Relaxed surfaces of BaPd3Cu2 (P6/mmm)

Miller indices refer to the conventional cell with roughly a = 5.6 Å, c = 4.1 Å. A slab's termination, or an adsorbate's site, needn't be the most stable one. Unless it was free, the lattice is the bulk crystal's, which may come from another functional.

A (11-21) slab with S added as an adsorbate (8 Ba, 16 Cu, 24 Pd and 1 S atoms), relaxed in r2SCAN with the first 25 atoms held:
49
Lattice="6.8863 0 0 -0.2527 13.7703 0 0 0 24.9787" pbc="T T F"
Pd 6.764 0.143 6.742
Ba 4.338 2.234 7.52
Ba 4.454 9.409 7.721
Pd 4.441 5.773 7.844
Pd 0.907 9.271 7.781
Cu 1.878 13.531 7.767
Cu 6.628 4.49 7.911
Cu -0.015 11.723 7.87
Pd 4.419 12.737 7.931
Pd 1.03 2.21 7.975
Cu 2.171 7.083 8.001
Pd 2.15 4.619 8.781
Pd 2.241 11.354 8.987
Cu 4.467 4.354 9.932
Cu 2.114 8.942 9.928
Pd 3.355 0.067 10.042
Cu 2.392 2.451 10.13
Ba 6.695 6.806 10.089
Pd -0.172 10.295 10.06
Ba 0.04 0.12 10.187
Pd -0.027 3.441 10.183
Pd 3.452 6.774 10.173
Cu 4.491 11.629 10.201
Pd 4.386 9.224 11.156
Pd 4.627 2.21 11.323
Ba 2.283 4.626 12.287
Cu 6.667 9.072 12.325
Ba 2.086 11.361 12.313
Cu 4.309 13.613 12.3
Pd 2.324 1.111 12.404
Pd 5.661 4.6 12.378
Pd 2.155 7.955 12.37
Pd 5.642 11.392 12.446
Cu 0.041 2.39 12.487
Cu 4.494 6.975 12.463
Pd 6.817 0.112 13.569
Pd 6.66 6.933 13.643
Pd 1.092 9.19 14.523
Pd 1.383 2.371 14.62
Cu 0.112 4.691 14.645
Pd 4.401 5.499 14.586
Pd 4.36 12.503 14.561
Cu 2.009 6.695 14.723
Cu -0.025 11.665 14.737
Cu 1.919 13.57 14.652
Ba 4.644 2.151 14.815
Ba 4.552 9.101 14.863
S 2.232 4.559 15.506
Pd 2.251 11.311 15.685

A (11-21) slab (8 Ba, 16 Cu and 24 Pd atoms), relaxed in r2SCAN with the first 25 atoms held:
48
Lattice="6.8863 0 0 -0.2527 13.7703 0 0 0 24.9787" pbc="T T F"
Pd 6.764 0.143 6.742
Ba 4.338 2.234 7.52
Ba 4.454 9.409 7.721
Pd 4.441 5.773 7.844
Pd 0.907 9.271 7.781
Cu 1.878 13.531 7.767
Cu 6.628 4.49 7.911
Cu -0.015 11.723 7.87
Pd 4.419 12.737 7.931
Pd 1.03 2.21 7.975
Cu 2.171 7.083 8.001
Pd 2.15 4.619 8.781
Pd 2.241 11.354 8.987
Cu 4.467 4.354 9.932
Cu 2.114 8.942 9.928
Pd 3.355 0.067 10.042
Cu 2.392 2.451 10.13
Ba 6.695 6.806 10.089
Pd -0.172 10.295 10.06
Ba 0.04 0.12 10.187
Pd -0.027 3.441 10.183
Pd 3.452 6.774 10.173
Cu 4.491 11.629 10.201
Pd 4.386 9.224 11.156
Pd 4.627 2.21 11.323
Pd 5.562 4.658 12.303
Pd 2.153 7.992 12.291
Cu 6.621 8.981 12.349
Ba 2.084 11.314 12.292
Cu 4.269 13.571 12.276
Pd 2.299 1.135 12.415
Ba 2.315 4.627 12.387
Pd 5.66 11.367 12.436
Cu 4.547 7.08 12.549
Cu 0.013 2.491 12.551
Pd 6.773 0.08 13.488
Pd -0.024 6.812 13.698
Cu -0.055 4.349 14.482
Pd 1.098 9.218 14.505
Pd 4.344 12.466 14.549
Pd 4.57 5.653 14.634
Cu 2.395 6.952 14.556
Cu 1.885 13.481 14.612
Pd 1.226 2.167 14.694
Cu 0 11.677 14.712
Ba 4.557 2.02 14.752
Ba 4.676 9.205 14.954
Pd 2.252 11.289 15.734
